Li2HgGeTe2S2 (C2)

Li2HgGeTe2S2 was built from Ag2HgGeTe4 (I-4; itself a constructed crystal) by replacing 50% of the Te by S in an ordered pattern, then replacing Ag by Li.

We optimised the atoms and lattice with plane-wave PBEsol in Quantum ESPRESSO, keeping the symmetry. We then ran the hybrid HSE06 (VASP) on the result. For comparison we relaxed it with the machine-learned potential PET-OMAD-S+D3(BJ).

Computing times, on virtual CPUs of a shared Intel Xeon server
Method | k-points | One run
PBEsol (Quantum ESPRESSO) | 6×6×6 | 2.6 min on 8 CPUs
r2SCAN (VASP) | 6×6×6 | not given
M06 (VASP) | 3×3×3 | not given
HSE06 (VASP) | 3×3×3 | not given
PET-OMAD-S+D3(BJ) | n/a | under 1 s on 1 CPU
One run is the wall time to compute the 8-atom cell from scratch, at fixed geometry with those k-points, plus any analysis of its bands, orbitals and charges, which differs between methods.

Spin-orbit coupling is left out of the properties listed below, though the crystal holds Hg and Te. The formation energy's elemental references include the S8 molecule.

Property | PBEsol | HSE06 | PET-OMAD-S+D3(BJ)
Band gap (eV) | 1.09 | 1.92 | n/a
Formation energy (eV/atom) | −0.554 | n/a | −0.581
Volume per atom (Å³) | 25.45 | n/a | 24.14
Bulk modulus (GPa) | n/a | n/a | 36

In PBEsol the gap is nearly direct; the valence edge is mainly Te p; the conduction edge is mainly Te p and Ge s. M06 typically makes a semiconductor's gap 0.5 eV too wide. The hybrid M06 in the program VASP disagrees on the band gap, giving 2.57 eV. Local-orbital PBEsol+D3(BJ) in the program SIESTA has no result, as its relaxation didn't settle in 14 steps.

At 0 K, PET-OMAD-S+D3(BJ) finds no imaginary vibration in a supercell of 64 atoms.

The crystal is monoclinic (C2). Its primitive cell in extended XYZ format, in Å:
8
Lattice="-2.9379 3.0779 5.6222 2.9379 -3.0779 5.6222 2.9405 3.0829 -5.6222" pbc="T T T"
Ge 0.001 3.08 2.732
Li 0 0 0.485
Li 2.939 0.002 2.395
Te 1.299 4.769 -1.459
Te 1.641 -1.686 4.164
S 1.655 1.355 7.102
S 1.286 1.728 1.48
Hg 0 0 5.588